Relaxed point defects in Cu2CdGeTe2S2 (Fmm2)

Each is one defect in a periodic cell, named by the atoms that it adds and removes. Nearby atoms may have rearranged, and its site needn't be the most stable one. Unless it was free, the lattice is the bulk crystal's, which may come from another functional.

Te in place of one Cu atom (Cd6Cu11Ge6S12Te13, charge +3), loosely relaxed in r2SCAN+rVV10:
48
Lattice="-4.1017 8.2469 5.5784 -4.1017 8.2469 -5.5784 -8.2035 -8.2469 0" pbc="T T T"
Cu -6.147 6.151 -5.491
Te -10.187 2.079 -5.284
S -5.871 4.098 -4.502
Cd -4.209 8.115 -3.344
Ge -12.352 4.205 -3.175
Cd -8.154 4.201 -3.244
Ge -8.196 -0.063 -3.143
Ge -4.035 4.092 -3.139
Ge -8.303 8.269 -3.144
Te -12.301 2.11 -1.679
Te -8.208 1.979 -1.566
Te -8.227 -1.984 -1.504
Te -4.074 2.111 -1.511
Te -12.244 6.1 -1.491
Te -4.069 6.067 -1.508
Te -8.194 6.326 -1.476
Te -8.181 10.272 -1.529
Cu -6.148 -1.729 -0.14
Cu -10.306 2.056 -0.097
Cu -14.337 5.86 -0.131
Cu -6.113 10.197 -0.058
Cu -10.26 -2.005 0.023
Cu -6.167 2.168 -0.048
Cu -10.212 6.136 0.04
Cu -6.121 6.211 0
Cu -2.191 2.092 0.202
Cu -10.08 10.252 0.18
S -10.077 -4.061 1.037
S -6.371 -3.645 1.048
S -2.393 -0.024 1.031
S -10.481 0.056 1.008
S -6.022 0.162 1.043
S -10.079 4.048 0.993
S -6.436 4.171 0.994
S -14.134 7.795 1.021
S -10.472 8.183 1.047
S -5.905 8.212 1.026
S -6.329 12.202 1.035
Cd -8.287 -0.058 2.28
Cd -12.28 4.176 2.269
Cd -4.184 4.177 2.262
Cd -8.186 8.214 2.273
Ge -8.263 4.187 2.38
Ge -4.087 8.202 2.412
Te -12.56 1.991 4.092
Te -7.881 2.154 4.058
Te -8.157 6.108 4.082
Te -4.125 6.267 4.096

Te in place of one Cu atom (Cd6Cu11Ge6S12Te13, charge +1), loosely relaxed in r2SCAN+rVV10:
48
Lattice="-4.1017 8.2469 5.5784 -4.1017 8.2469 -5.5784 -8.2035 -8.2469 0" pbc="T T T"
Te -9.867 2.857 -4.781
Cd -12.283 -0.032 -3.492
Ge -3.985 4.085 -3.165
Ge -8.22 8.164 -3.206
Ge -8.163 -0.134 -3.13
Cd -7.744 3.874 -3.131
Ge -12.702 4.313 -3.131
Te -12.255 2.167 -1.746
Te -8.313 6.147 -1.624
Te -4.178 6.141 -1.631
Te -8.297 -2.105 -1.536
Te -4.026 2.15 -1.5
Te -8.097 10.127 -1.543
Te -8.101 1.768 -1.363
Te -12.446 6.201 -1.403
Cu -10.394 -2.089 -0.056
Cu -6.27 -1.676 -0.128
Cu -10.297 2.048 -0.074
Cu -1.896 1.993 -0.108
Cu -6.284 6.238 -0.132
Cu -6.011 10.262 -0.092
Cu -10.306 6.124 -0.007
Cu -10.105 10.177 0.011
Cu -10.232 14.354 0.011
Cu -6.015 2.227 0.096
Cu -14.49 6.067 0.083
S -2.323 -0.063 0.942
S -10.576 -0.013 0.927
S -2.035 4.073 0.908
S -9.827 12.265 0.947
S -10.114 4.061 0.989
S -6.486 4.242 1
S -14.009 8.122 0.978
S -10.424 8.162 1.047
S -5.991 8.215 0.96
S -6.267 12.259 1.047
S -6.016 0.195 1.125
S -6.656 -3.224 1.509
Cd -4.254 3.979 2.23
Cd -8.422 0.018 2.287
Cd -8.175 8.226 2.333
Cd -12.283 3.905 2.401
Ge -8.305 4.19 2.399
Ge -4.184 8.146 2.359
Te -4.135 6.137 3.984
Te -12.073 1.735 4.096
Te -8.026 2.191 4.058
Te -8.24 6.103 4.141

Te in place of one Cd atom (Cd5Cu12Ge6S12Te13, charge +2), loosely relaxed in r2SCAN+rVV10:
48
Lattice="-4.1017 8.2469 5.5784 -4.1017 8.2469 -5.5784 -8.2035 -8.2469 0" pbc="T T T"
Te -4.294 8.216 -3.471
Cd -8.228 4.12 -3.319
Ge -4.108 4.102 -3.258
Ge -8.062 0.011 -3.162
Ge -12.322 4.143 -3.237
Ge -8.424 8.255 -3.105
Te -12.263 2.102 -1.558
Te -4.057 6.143 -1.563
Te -8.211 -1.966 -1.546
Te -8.191 1.994 -1.539
Te -4.151 2.26 -1.468
Te -8.161 6.254 -1.54
Te -8.14 10.234 -1.508
Te -12.224 5.983 -1.432
Cu -10.241 -2.027 0.024
Cu -6.208 -2.043 0.004
Cu -2.051 -2.009 0.017
Cu -10.24 2.028 0.02
Cu -6.211 2.071 0.045
Cu -2.067 2.05 -0.01
Cu -14.305 6.206 0.009
Cu -6.106 6.222 -0.001
Cu -14.275 10.295 0.037
Cu -10.197 10.307 -0.006
Cu -6.075 10.271 0.024
Cu -10.141 6.194 0.056
S -2.59 0.023 0.946
S -10.096 -4.111 1.005
S -6.39 -4.122 0.984
S -6.083 0.003 1.033
S -10.039 4.086 1.029
S -6.378 4.162 1.013
S -13.932 8.24 1.001
S -10.339 8.256 1.04
S -10.047 12.383 0.986
S -6.345 12.362 0.99
S -10.493 -0.003 1.063
S -5.921 8.234 1.072
Cd -12.293 4.097 2.322
Cd -4.16 4.148 2.335
Cd -8.289 -0.075 2.397
Ge -8.201 4.112 2.425
Cd -8.144 8.28 2.395
Ge -4.109 8.257 2.477
Te -12.266 1.974 4.128
Te -8.154 2.142 4.076
Te -8.222 6.076 4.099
Te -4.08 6.29 4.107

Te in place of one Cd atom (Cd5Cu12Ge6S12Te13, charge +1, atomic moments summing to 0.8 μB), loosely relaxed in r2SCAN+rVV10:
48
Lattice="-4.1017 8.2469 5.5784 -4.1017 8.2469 -5.5784 -8.2035 -8.2469 0" pbc="T T T"
Cu -6.126 6.259 -5.508
Cu -10.168 2.032 -5.449
Cd -8.217 4.141 -3.302
Ge -8.082 0.003 -3.225
Ge -12.281 4.113 -3.172
Ge -4.121 4.157 -3.207
Te -4.928 8.174 -3.247
Ge -8.482 8.267 -3.214
Te -8.152 -1.979 -1.583
Te -8.16 1.978 -1.576
Te -8.099 6.302 -1.577
Te -12.189 2.096 -1.513
Te -4.104 2.252 -1.493
Te -3.965 6.098 -1.46
Te -8.087 10.211 -1.549
Te -12.233 6.001 -1.417
Cu -10.139 10.314 -0.054
Cu -6.148 -2.06 -0.032
Cu -10.149 2.037 0.034
Cu -6.184 2.031 -0.005
Cu -1.996 2.131 -0.016
Cu -6.048 6.143 0.041
Cu -10.11 6.2 -0.019
Cu -6.014 10.325 0.049
Cu -10.099 -2.041 0.066
Cu -14.28 6.247 0.073
S -2.875 0.075 0.614
S -6.367 -4.109 1.003
S -6.214 -0.024 1.017
S -10.031 4.104 1.006
S -6.382 4.098 1.018
S -5.921 8.225 1.043
S -10.318 8.261 1.008
S -10.039 12.395 0.986
S -6.381 12.383 0.997
S -10.048 -4.112 1.071
S -10.495 -0.004 1.057
S -14.005 8.245 1.081
Cd -12.314 4.088 2.274
Cd -8.342 -0.063 2.433
Ge -8.214 4.07 2.415
Cd -4.164 4.164 2.358
Cd -8.144 8.269 2.372
Ge -4.119 8.258 2.463
Te -12.208 1.986 4.113
Te -8.165 2.137 4.124
Te -8.168 6.039 4.057
Te -4.047 6.314 4.13

Cu in place of one S atom (Cd6Cu13Ge6S11Te12, charge +1), loosely relaxed in r2SCAN+rVV10:
48
Lattice="-4.1017 8.2469 5.5784 -4.1017 8.2469 -5.5784 -8.2035 -8.2469 0" pbc="T T T"
Cu -6.126 6.175 -5.545
S -10.104 -0.024 -4.562
S -10.405 4.068 -4.544
S -5.916 4.135 -4.526
S -6.357 8.2 -4.494
Cd -8.171 4.158 -3.237
Cd -4.107 8.257 -3.23
Ge -8.301 0.033 -3.135
Ge -12.201 4.1 -3.106
Ge -4.06 4.141 -3.128
Ge -8.206 8.25 -3.094
Te -12.345 6.202 -1.652
Te -4.047 2.16 -1.483
Te -8.23 6.284 -1.452
Te -8.122 -1.899 -1.387
Te -8.05 1.991 -1.43
Te -12.261 2.126 -1.364
Te -4.129 6.11 -1.387
Te -8.18 10.222 -1.448
Cu -10.181 -2.488 -0.115
Cu -10.107 2.382 -0.103
Cu -14.399 6.193 -0.086
Cu -1.989 1.954 0.007
Cu -10.367 6.261 -0.024
Cu -10.295 10.33 0.025
Cu -6.043 -2.082 0.127
Cu -6.218 6.243 0.109
Cu -6.161 10.312 0.119
Cu -6.008 2.077 0.151
Cu -10.604 -0.047 0.327
S -6.353 12.426 1.043
S -9.976 -4.319 1.138
S -5.91 -0.01 1.092
S -6.402 4.143 1.055
S -10.127 4.244 1.114
S -10.559 8.289 1.075
S -5.978 8.263 1.118
Cd -8.514 0.033 1.931
Ge -12.139 -0.01 2.206
Cd -8.294 8.245 2.319
Cd -12.378 4.146 2.442
Ge -8.232 4.125 2.449
Cd -4.129 4.101 2.363
Te -12.278 1.885 4.006
Te -8.204 2.059 3.957
Te -4.134 6.329 3.984
Te -8.17 6.089 4.098
Cu -10.23 2.033 5.516

Cu in place of one S atom (Cd6Cu13Ge6S11Te12, charge -1), loosely relaxed in r2SCAN+rVV10:
48
Lattice="-4.1017 8.2469 5.5784 -4.1017 8.2469 -5.5784 -8.2035 -8.2469 0" pbc="T T T"
S -10.12 -0.046 -4.541
S -10.436 4.058 -4.53
S -6.269 8.085 -4.496
Cd -8.119 4.144 -3.375
Ge -4.193 4.495 -3.214
Cd -12.29 0.008 -3.119
Ge -8.283 0.005 -3.144
Ge -8.156 8.196 -3.14
Ge -12.177 4.137 -3.026
Te -12.308 6.339 -1.737
Te -7.993 2.021 -1.535
Te -8.17 6.216 -1.507
Te -8.122 10.176 -1.509
Te -8.037 -1.962 -1.446
Te -4.008 2.452 -1.434
Te -12.125 2.169 -1.298
Te -3.986 6.422 -0.977
Cu -9.993 -2.616 -0.09
Cu -14.326 6.186 -0.123
Cu -10.338 6.178 -0.093
Cu -10.27 10.142 -0.101
Cu -10.239 14.311 -0.05
Cu -1.996 1.875 0.078
Cu -5.995 2.05 0.118
Cu -9.93 2.115 0.093
Cu -6.105 10.313 0.071
Cu -6.012 -2.087 0.171
Cu -6.261 6.268 0.183
Cu -10.771 -0.177 0.391
S -10.11 12.204 0.826
S -6.348 12.431 0.977
S -5.893 -0.01 1.136
S -6.452 4.137 1.072
S -10.11 4.16 1.07
S -10.542 8.197 1.058
S -9.929 -4.398 1.217
S -6.221 8.328 1.212
Cd -8.705 0.311 1.825
Ge -4.12 8.21 2.172
Cd -12.413 4.114 2.35
Cd -4.149 4.082 2.325
Ge -8.271 4.177 2.468
Cd -8.429 8.505 2.513
Te -12.337 1.873 3.986
Te -8.237 2.113 4.012
Te -4.105 6.299 3.971
Te -8.199 6.178 4.068
Cu -10.304 2.002 5.524

Cu in place of one S atom (Cd6Cu13Ge6S11Te12, charge -3), loosely relaxed in r2SCAN+rVV10:
48
Lattice="-4.1017 8.2469 5.5784 -4.1017 8.2469 -5.5784 -8.2035 -8.2469 0" pbc="T T T"
S -10.132 -0.09 -4.526
S -10.432 4.023 -4.496
S -6.271 8.178 -4.513
Cd -8.109 4.137 -3.396
Ge -4.236 4.604 -3.356
Ge -8.265 -0.042 -3.165
Ge -8.161 8.194 -3.173
Cd -4.11 7.982 -3.062
Ge -12.172 4.053 -2.952
Te -12.192 6.274 -1.664
Te -8.005 -2.073 -1.606
Te -7.974 1.99 -1.59
Te -8.179 10.209 -1.586
Te -4.073 2.552 -1.455
Te -8.068 6.219 -1.518
Te -12.148 1.985 -1.289
Te -3.837 6.32 -0.804
Cu -14.264 6.164 -0.16
Cu -10.343 10.12 -0.204
Cu -10.22 6.175 -0.063
Cu -9.9 2.158 0.018
Cu -14.357 10.214 -0.032
Cu -6.182 10.259 0.01
Cu -10.142 14.378 -0.028
Cu -6.066 -2.133 0.149
Cu -2.085 2.035 0.109
Cu -9.721 -2.172 0.23
Cu -6.021 2.088 0.156
Cu -6.173 6.306 0.261
Cu -10.925 -0.004 0.434
S -10.156 12.175 0.761
S -6.34 12.391 0.887
S -10.085 4.144 1.046
S -10.514 8.205 1.043
S -5.886 -0.031 1.083
S -6.472 4.158 1.106
S -9.892 -4.211 1.245
S -6.419 8.344 1.257
Cd -8.731 0.022 1.682
Ge -4.254 8.405 2.173
Cd -12.436 3.993 2.256
Cd -4.119 4.188 2.306
Ge -8.29 4.104 2.492
Cd -8.53 8.495 2.669
Te -8.29 1.936 3.885
Te -4.068 6.398 3.953
Te -12.386 1.966 4.117
Te -8.172 6.094 4.128

Cu in place of one S atom (Cd6Cu13Ge6S11Te12, charge -2, atomic moments summing to 0.7 μB), loosely relaxed in r2SCAN+rVV10:
48
Lattice="-4.1017 8.2469 5.5784 -4.1017 8.2469 -5.5784 -8.2035 -8.2469 0" pbc="T T T"
S -10.121 -0.069 -4.549
S -10.454 4.054 -4.518
S -6.271 8.116 -4.499
Cd -8.135 4.14 -3.392
Ge -4.202 4.551 -3.274
Ge -8.28 -0.014 -3.155
Ge -8.158 8.203 -3.148
Cd -4.084 8.185 -3.109
Ge -12.198 4.122 -3.007
Te -12.263 6.339 -1.738
Te -7.981 2.007 -1.571
Te -8.013 -2.014 -1.526
Te -8.142 6.216 -1.521
Te -8.131 10.184 -1.517
Te -4.038 2.5 -1.428
Te -12.115 2.129 -1.312
Te -3.959 6.424 -0.916
Cu -9.929 -2.544 -0.065
Cu -14.281 6.167 -0.147
Cu -10.302 6.166 -0.092
Cu -10.289 10.123 -0.128
Cu -10.198 14.326 -0.017
Cu -2.022 1.919 0.08
Cu -9.913 2.083 0.06
Cu -6.016 2.081 0.149
Cu -6.1 10.292 0.053
Cu -6.033 -2.097 0.168
Cu -6.258 6.298 0.213
Cu -10.826 -0.157 0.444
S -10.139 12.178 0.815
S -6.317 12.41 0.94
S -10.083 4.133 1.037
S -5.893 -0.01 1.115
S -6.456 4.163 1.093
S -10.533 8.185 1.052
S -9.95 -4.347 1.234
S -6.302 8.342 1.242
Cd -8.703 0.262 1.765
Ge -4.173 8.266 2.202
Cd -12.394 4.051 2.296
Cd -4.151 4.123 2.347
Ge -8.279 4.166 2.479
Cd -8.471 8.516 2.578
Te -12.341 1.912 4.048
Te -8.25 2.07 3.977
Te -4.094 6.324 3.995
Te -8.177 6.159 4.1
Cu -10.276 1.998 5.545

Cu in place of one Te atom (Cd6Cu13Ge6S12Te11, charge -1), loosely relaxed in r2SCAN+rVV10:
48
Lattice="-4.1017 8.2469 5.5784 -4.1017 8.2469 -5.5784 -8.2035 -8.2469 0" pbc="T T T"
Cu -6.122 6.288 -5.436
S -10.184 0.168 -4.407
S -6.114 4.185 -4.438
S -6.244 8.365 -4.445
Ge -12.308 3.736 -3.524
Cd -8.39 4.081 -3.169
Ge -8.302 0.057 -3.082
Ge -4.22 4.289 -3.138
Ge -8.127 8.308 -3.133
Cd -12.32 0.783 -2.775
Te -8.184 -2.179 -1.839
Te -4.133 6.347 -1.582
Te -4.26 2.266 -1.494
Te -8.261 6.32 -1.49
Te -8.595 1.961 -1.315
Cu -12.268 3.135 -1.319
Te -12.305 5.751 -1.321
Te -7.803 10.216 -1.318
Cu -10.175 -2.1 -0.252
Cu -11 1.419 -0.258
Cu -5.37 9.677 -0.291
Cu -6.248 -1.93 -0.185
Cu -2.079 2.053 -0.125
Cu -6.352 2.032 0.035
Cu -6.14 6.062 -0.043
Cu -10.088 10.457 -0.008
Cu -14.321 6.349 0.246
Cu -10.253 6.396 0.18
S -6.359 -4.041 0.825
S -10.088 -4.109 0.861
S -9.767 4.31 1.006
S -10.452 -0.267 1.141
S -5.943 -0.019 1.062
S -6.205 4.086 1.1
S -5.947 8.041 1.132
S -10.537 8.446 1.1
S -6.576 12.504 1.063
Cd -12.247 3.332 1.36
Cd -8.158 -0.266 2.433
Cd -3.974 4.085 2.418
Ge -8.076 4.163 2.442
Cd -8.261 8.311 2.355
Ge -4.114 8.069 2.517
Te -12.284 2.015 3.885
Te -8.051 2.091 4.025
Te -8.114 6.136 4.117
Te -4.038 6.218 4.233
Cu -10.205 2.093 5.451

Cu in place of one Te atom (Cd6Cu13Ge6S12Te11, charge -3), loosely relaxed in r2SCAN+rVV10:
48
Lattice="-4.1017 8.2469 5.5784 -4.1017 8.2469 -5.5784 -8.2035 -8.2469 0" pbc="T T T"
Cu -6.103 6.235 -5.381
S -10.032 0.032 -4.469
S -5.986 4.053 -4.527
S -6.349 8.286 -4.353
Cd -8.254 4.076 -3.271
Ge -8.191 -0.075 -3.239
Ge -4.107 4.184 -3.21
Ge -8.301 8.216 -3.162
Ge -12.108 3.857 -3.096
Cd -4.946 9.074 -2.21
Te -12.387 6.173 -1.754
Te -3.952 6.342 -1.801
Te -8.173 -2.054 -1.566
Te -8.209 1.883 -1.507
Te -4.027 2.213 -1.536
Te -8.162 6.226 -1.477
Te -8.183 10.176 -1.461
Cu -12.127 2.773 -0.987
Cu -10.372 6.128 -0.219
Cu -5.923 6.16 -0.159
Cu -10.291 -2.273 -0.073
Cu -6.093 -2.032 -0.1
Cu -1.992 1.999 0.041
Cu -6.112 2.128 -0.029
Cu -14.257 6.255 0.031
Cu -10.304 10.244 -0.005
Cu -6.016 10.194 -0.017
Cu -14.175 10.29 -0.024
Cu -10.147 1.715 0.154
S -10.759 3.853 0.415
S -6.254 -4.086 0.907
S -6.415 12.314 0.897
S -10.579 -0.249 1.019
S -5.963 0.009 0.967
S -6.074 4.182 0.998
S -10.425 8.146 0.987
S -9.945 -4.217 1.078
S -5.991 8.145 1.07
Ge -8.248 4.348 2.084
Cd -8.271 0.145 2.238
Cd -12.428 3.999 2.261
Cd -3.955 4.124 2.353
Cd -8.248 8.228 2.394
Ge -4.169 8.165 2.46
Te -8.126 2.312 3.892
Te -12.213 1.905 4.102
Te -8.037 6.123 4.124
Te -4.085 6.259 4.18

Cu in place of one Te atom (Cd6Cu13Ge6S12Te11, charge -2, atomic moments summing to 0.7 μB), loosely relaxed in r2SCAN+rVV10:
48
Lattice="-4.1017 8.2469 5.5784 -4.1017 8.2469 -5.5784 -8.2035 -8.2469 0" pbc="T T T"
Cu -6.103 6.217 -5.412
S -10.032 0.001 -4.461
S -5.988 4.057 -4.53
S -6.347 8.275 -4.38
Cd -8.257 4.075 -3.259
Ge -8.177 -0.071 -3.245
Ge -4.122 4.201 -3.21
Ge -8.293 8.208 -3.174
Ge -12.21 3.908 -3.109
Cd -4.945 9.071 -2.276
Te -12.374 6.175 -1.754
Te -3.959 6.337 -1.744
Te -8.127 -2.038 -1.565
Te -8.2 1.879 -1.508
Te -4.032 2.235 -1.531
Te -8.161 6.236 -1.477
Te -8.147 10.186 -1.486
Cu -12.123 2.788 -1.036
Cu -10.361 6.107 -0.206
Cu -10.237 -2.235 -0.087
Cu -5.945 6.156 -0.126
Cu -6.071 -2.092 -0.047
Cu -1.989 1.997 0.031
Cu -6.111 2.108 -0.016
Cu -14.251 6.248 0.011
Cu -10.268 10.24 -0.002
Cu -6.031 10.195 -0.007
Cu -14.174 10.265 0.002
Cu -10.152 1.723 0.138
S -10.793 3.839 0.42
S -6.422 12.328 0.906
S -9.967 -4.202 1.039
S -6.305 -4.151 0.963
S -10.568 -0.233 1.01
S -5.964 -0.014 0.975
S -6.099 4.17 1.005
S -10.41 8.136 0.977
S -5.967 8.163 1.055
Ge -8.257 4.331 2.089
Cd -8.27 0.165 2.234
Cd -12.443 4.02 2.282
Cd -3.968 4.152 2.336
Cd -8.243 8.243 2.395
Ge -4.153 8.18 2.464
Te -8.113 2.305 3.938
Te -12.203 1.912 4.103
Te -8.051 6.116 4.129
Te -4.078 6.267 4.166

Cu in place of one Cd atom (Cd5Cu13Ge6S12Te12, charge -1), relaxed in r2SCAN+rVV10:
48
Lattice="-4.1017 8.2469 5.5784 -4.1017 8.2469 -5.5784 -8.2035 -8.2469 0" pbc="T T T"
Cu -10.278 2.03 -5.497
Cu -6.121 6.228 -5.484
S -5.926 4.105 -4.538
S -10.237 -0.01 -4.436
S -6.184 8.259 -4.435
Cd -8.206 4.128 -3.272
Cu -4.126 8.235 -3.289
Ge -8.316 0.001 -3.169
Ge -8.101 8.259 -3.163
Ge -12.318 4.073 -3.133
Ge -4.087 4.182 -3.132
Te -12.311 1.991 -1.641
Te -4.078 6.254 -1.622
Te -8.202 -1.969 -1.512
Te -8.193 1.973 -1.509
Te -4.065 2.184 -1.499
Te -12.328 6.078 -1.5
Te -8.196 6.284 -1.509
Te -8.189 10.236 -1.509
Cu -10.32 2.063 -0.052
Cu -10.298 -2.066 -0.012
Cu -6.136 -2.055 -0.009
Cu -2.013 2.025 0.041
Cu -6.136 2.057 0.009
Cu -14.4 6.233 0.042
Cu -10.268 6.184 0.004
Cu -6.095 6.185 -0.04
Cu -10.27 10.299 -0.004
Cu -6.096 10.305 -0.022
S -10.034 -4.135 1.018
S -6.375 -4.11 1.035
S -10.458 0.01 1.028
S -5.868 -0.006 1.031
S -10.043 4.106 1.001
S -6.373 4.127 1.011
S -10.538 8.245 1.035
S -5.945 8.233 1.034
S -6.374 12.374 1.009
Cd -8.162 -0.023 2.296
Cd -12.314 4.132 2.276
Cd -4.104 4.126 2.278
Cd -8.249 8.274 2.306
Ge -12.303 0.003 2.413
Ge -8.211 4.125 2.418
Te -12.281 1.987 4.05
Te -4.115 6.27 4.05
Te -8.232 2.14 4.071
Te -8.148 6.109 4.079

Cu in place of one Ge atom (Cd6Cu13Ge5S12Te12, charge -3), loosely relaxed in r2SCAN+rVV10:
48
Lattice="-4.1017 8.2469 5.5784 -4.1017 8.2469 -5.5784 -8.2035 -8.2469 0" pbc="T T T"
S -5.945 4.077 -4.53
Cd -8.222 4.155 -3.299
Cd -4.113 8.247 -3.342
Ge -8.196 0.004 -3.168
Ge -12.329 4.135 -3.151
Ge -8.241 8.255 -3.162
Ge -4.096 4.121 -3.147
Te -8.18 -2.003 -1.583
Te -8.194 10.258 -1.565
Te -8.188 2.002 -1.542
Te -12.323 2.134 -1.517
Te -4.097 2.157 -1.486
Te -12.275 6.092 -1.467
Te -4.085 6.122 -1.507
Te -8.16 6.278 -1.517
Cu -6.196 -6.188 0.005
Cu -6.162 -2.059 -0.012
Cu -10.211 -2.034 0.001
Cu -10.263 2.019 -0.004
Cu -6.154 2.077 0.016
Cu -2.011 2.089 0.009
Cu -14.386 6.146 0.009
Cu -10.203 6.17 0.033
Cu -10.235 10.286 -0.019
Cu -6.185 10.26 0.036
Cu -10.198 14.419 0.027
Cu -6.125 6.22 0.078
S -10.072 -4.091 1.049
S -6.379 -4.105 1.036
S -10.428 -0.006 0.997
S -5.988 -0.008 1.027
S -2.315 0.003 1.016
S -10.037 4.084 1.025
S -6.371 4.133 1.047
S -14.119 8.229 1.003
S -10.438 8.244 1.044
S -5.956 8.249 1.061
S -6.352 12.327 1.053
Cu -12.27 0.002 2.288
Cd -8.307 -0.024 2.265
Cd -8.122 8.264 2.265
Cd -12.305 3.963 2.402
Ge -8.217 4.124 2.431
Cd -4.111 4.294 2.42
Te -12.305 1.862 4.081
Te -8.205 2.143 4.077
Te -8.176 6.106 4.086
Te -4.093 6.41 4.095

Cu in place of one Ge atom (Cd6Cu13Ge5S12Te12, charge -2, atomic moments summing to 0.8 μB), loosely relaxed in r2SCAN+rVV10:
48
Lattice="-4.1017 8.2469 5.5784 -4.1017 8.2469 -5.5784 -8.2035 -8.2469 0" pbc="T T T"
Cu -10.291 2.047 -5.565
S -5.942 4.11 -4.548
Cd -8.225 4.155 -3.304
Cd -4.116 8.253 -3.325
Ge -8.181 -0.02 -3.166
Ge -8.254 8.276 -3.156
Ge -12.328 4.129 -3.139
Ge -4.108 4.128 -3.144
Te -8.183 -2.042 -1.581
Te -8.179 1.985 -1.554
Te -8.187 10.291 -1.554
Te -12.318 2.138 -1.507
Te -4.102 2.163 -1.492
Te -12.268 6.093 -1.469
Te -4.072 6.118 -1.51
Te -8.183 6.285 -1.525
Cu -6.166 -2.064 -0.009
Cu -10.204 -2.046 0.001
Cu -10.239 2.011 -0.008
Cu -6.16 2.075 0.018
Cu -2.019 2.094 0.006
Cu -14.382 6.138 0.008
Cu -10.204 6.155 0.048
Cu -6.13 6.213 0.032
Cu -10.233 10.304 -0.017
Cu -10.206 14.439 0.015
Cu -6.182 10.261 0.053
S -6.395 -4.119 1.036
S -10.411 -0.02 1.001
S -5.983 -0.009 1.021
S -2.326 0.018 1.033
S -10.029 4.066 1.035
S -6.372 4.142 1.036
S -14.108 8.222 1.025
S -10.442 8.247 1.031
S -6.362 12.334 1.048
S -10.066 -4.1 1.053
S -5.979 8.229 1.054
Cu -12.273 0.031 2.265
Cd -8.287 -0.016 2.277
Cd -8.143 8.262 2.275
Cd -12.301 3.927 2.371
Ge -8.204 4.122 2.436
Cd -4.119 4.326 2.397
Te -12.305 1.808 4.11
Te -8.205 2.146 4.081
Te -8.185 6.103 4.084
Te -4.086 6.478 4.109

Cd in place of one S atom (Cd7Cu12Ge6S11Te12, charge +2), loosely relaxed in r2SCAN+rVV10:
48
Lattice="-4.1017 8.2469 5.5784 -4.1017 8.2469 -5.5784 -8.2035 -8.2469 0" pbc="T T T"
Cu -6.195 6.153 -5.533
S -5.968 4.114 -4.553
S -6.365 8.192 -4.513
Cd -8.227 4.172 -3.273
Ge -8.328 0.04 -3.19
Ge -12.273 4.114 -3.159
Ge -4.133 4.12 -3.157
Cd -4.125 8.252 -3.247
Ge -8.183 8.248 -3.107
Te -12.421 6.121 -1.571
Te -8.116 -1.908 -1.469
Te -8.061 1.996 -1.48
Te -4.057 2.138 -1.526
Te -4.179 6.09 -1.464
Te -8.271 6.283 -1.48
Te -8.206 10.226 -1.477
Te -12.336 2.15 -1.439
Cu -10.203 -2.626 -0.332
Cu -10.157 2.589 -0.312
Cu -2.057 1.965 0.035
Cu -14.489 6.18 -0.044
Cu -10.387 6.254 -0.033
Cu -10.312 10.329 -0.004
Cu -6.062 -2.099 0.058
Cu -6.016 2.088 0.082
Cu -6.234 6.231 0.056
Cu -6.19 10.293 0.101
Cd -10.256 -0.006 0.428
S -6.366 -4.16 1.009
S -5.84 -0.018 0.995
S -6.44 4.13 1.003
S -14.241 8.221 0.988
S -10.601 8.291 1.012
S -6.419 12.398 1.034
S -10.051 -4.295 1.103
S -10.157 4.265 1.107
S -6.036 8.243 1.088
Cd -8.017 0.032 2.305
Cd -4.193 4.102 2.328
Ge -4.105 8.23 2.315
Cd -8.36 8.252 2.262
Cd -12.431 4.124 2.383
Ge -8.251 4.142 2.417
Te -12.367 1.918 4.028
Te -8.288 2.16 4.043
Te -8.185 6.119 4.048
Te -4.201 6.291 4.017
Cu -10.353 2.027 5.543

Cd in place of one S atom (Cd7Cu12Ge6S11Te12, charge -2), loosely relaxed in r2SCAN+rVV10:
48
Lattice="-4.1017 8.2469 5.5784 -4.1017 8.2469 -5.5784 -8.2035 -8.2469 0" pbc="T T T"
S -10.491 4.043 -4.507
S -6.264 8.116 -4.476
Cd -8.173 4.154 -3.383
Ge -4.261 4.563 -3.305
Ge -8.298 -0.043 -3.179
Cd -4.07 8.144 -3.114
Ge -8.11 8.191 -3.11
Ge -12.265 4.126 -3.038
Te -7.94 -2.06 -1.596
Te -7.969 1.984 -1.599
Te -12.232 6.255 -1.629
Te -4.066 2.505 -1.454
Te -8.107 6.215 -1.479
Te -8.184 10.191 -1.517
Te -12.247 2.134 -1.373
Te -3.911 6.384 -0.945
Cu -10.001 2.435 -0.27
Cu -9.88 -2.672 -0.222
Cu -10.344 10.138 -0.151
Cu -14.299 6.17 -0.136
Cu -10.253 6.187 -0.042
Cu -10.182 14.34 0.015
Cu -2.109 1.926 0.122
Cu -6.018 2.089 0.147
Cu -6.183 10.291 0.084
Cu -5.999 -2.156 0.156
Cu -6.175 6.294 0.253
Cd -10.46 -0.105 0.554
S -10.204 12.178 0.81
S -6.339 12.416 0.931
S -5.767 -0.038 1.032
S -14.239 8.176 1.011
S -10.55 8.205 1.033
S -6.458 4.142 1.082
S -10.094 4.183 1.08
S -10.025 -4.324 1.24
S -6.381 8.334 1.24
Cd -8.227 0.106 1.928
Cd -12.441 3.998 2.282
Ge -4.294 8.353 2.264
Cd -4.195 4.16 2.381
Ge -8.268 4.145 2.477
Cd -8.533 8.498 2.605
Te -8.304 2.065 3.975
Te -4.107 6.366 4.014
Te -12.416 1.955 4.132
Te -8.149 6.134 4.093
Cu -10.317 1.99 5.561
